Relaxed crystal structures

CuCo2O3 (R3m), relaxed in r2SCAN+U:
{"group": "R3m", "cell": {"a": 2.952, "c": 25.18}, "sites": [["Cu", "3a", 0, 0, 0], ["O", "3a", 0, 0, 0.0734], ["Co", "3a", 0, 0, 0.7772], ["O", "3a", 0, 0, 0.4815], ["Co", "3a", 0, 0, 0.5589], ["O", "3a", 0, 0, 0.9263]]}

CuMn3O4 (C2/m), relaxed in r2SCAN+U:
{"group": "C2/m", "cell": {"a": 5.922, "b": 3.014, "c": 11.422, "beta": 100.38}, "sites": [["Mn", "2a", 0, 0, 0], ["Cu", "2d", 0, 0.5, 0.5], ["Mn", "4i", 0.7331, 0, 0.2694], ["O", "4i", 0.6619, 0, 0.0888], ["O", "4i", 0.4397, 0, 0.3355]]}

CuMn3O4 (C2/m), relaxed in r2SCAN+U:
{"group": "C2/m", "cell": {"a": 5.93, "b": 3.016, "c": 11.251, "beta": 93.89}, "sites": [["Mn", "2a", 0, 0, 0], ["Cu", "2c", 0, 0, 0.5], ["Mn", "4i", 0.6595, 0, 0.2698], ["O", "4i", 0.6426, 0, 0.0888], ["O", "4i", 0.9834, 0, 0.3354]]}

CuHfO3 (P63/mmc), relaxed in r2SCAN+U:
{"group": "P6_3/mmc", "cell": {"a": 3.642, "c": 9.659}, "sites": [["Hf", "2a", 0, 0, 0], ["Cu", "2c", "1/3", "2/3", 0.25], ["O", "2b", 0, 0, 0.25], ["O", "4f", "1/3", "2/3", 0.0594]]}

CuSnO3 (P63/mmc), relaxed in r2SCAN+U:
{"group": "P6_3/mmc", "cell": {"a": 3.482, "c": 10.736}, "sites": [["Sn", "2a", 0, 0, 0], ["Cu", "2c", "1/3", "2/3", 0.25], ["O", "2b", 0, 0, 0.25], ["O", "4f", "1/3", "2/3", 0.0715]]}

CuMn3O4 (C2/m), relaxed in r2SCAN+U:
{"group": "C2/m", "cell": {"a": 5.742, "b": 3, "c": 10.76, "beta": 94.16}, "sites": [["Mn", "2a", 0, 0, 0], ["Cu", "2c", 0, 0, 0.5], ["Mn", "4i", 0.291, 0, 0.2459], ["O", "4i", 0.6711, 0, 0.1123], ["O", "4i", 0.9745, 0, 0.3285]]}

CuMn3O4 (Cmmm), relaxed in r2SCAN+U:
{"group": "Cmmm", "cell": {"a": 6.578, "b": 8.571, "c": 3.023}, "sites": [["Cu", "2a", 0, 0, 0], ["Mn", "2b", 0.5, 0, 0], ["Mn", "4f", 0.25, 0.25, 0.5], ["O", "4i", 0, 0.2328, 0], ["O", "4h", 0.3054, 0, 0.5]]}
